Relaxed crystal structures

NaAuF6 (P42/mcm), no spin, relaxed in PBE:
{"group": "P4_2/mcm", "cell": {"a": 5.026, "c": 9.5}, "sites": [["Na", "2b", 0, 0, 0.25], ["Au", "2c", 0.5, 0.5, 0], ["F", "4i", 0.228, 0.228, 0], ["F", "8o", 0.3049, 0.3049, 0.3587]]}

AgHgF7 (C2/c), relaxed in PBE:
{"group": "I2/a", "cell": {"a": 7.411, "b": 7.616, "c": 13.343, "beta": 87.3}, "sites": [["Ag", "4a", 0, 0, 0], ["Hg", "4d", 0.25, 0.25, 0.25], ["F", "4e", 0.25, 0.8916, 0], ["F", "8f", 0.071, 0.1845, 0.087], ["F", "8f", 0.4486, 0.1965, 0.1541], ["F", "8f", 0.2351, 0.0048, 0.2856]]}
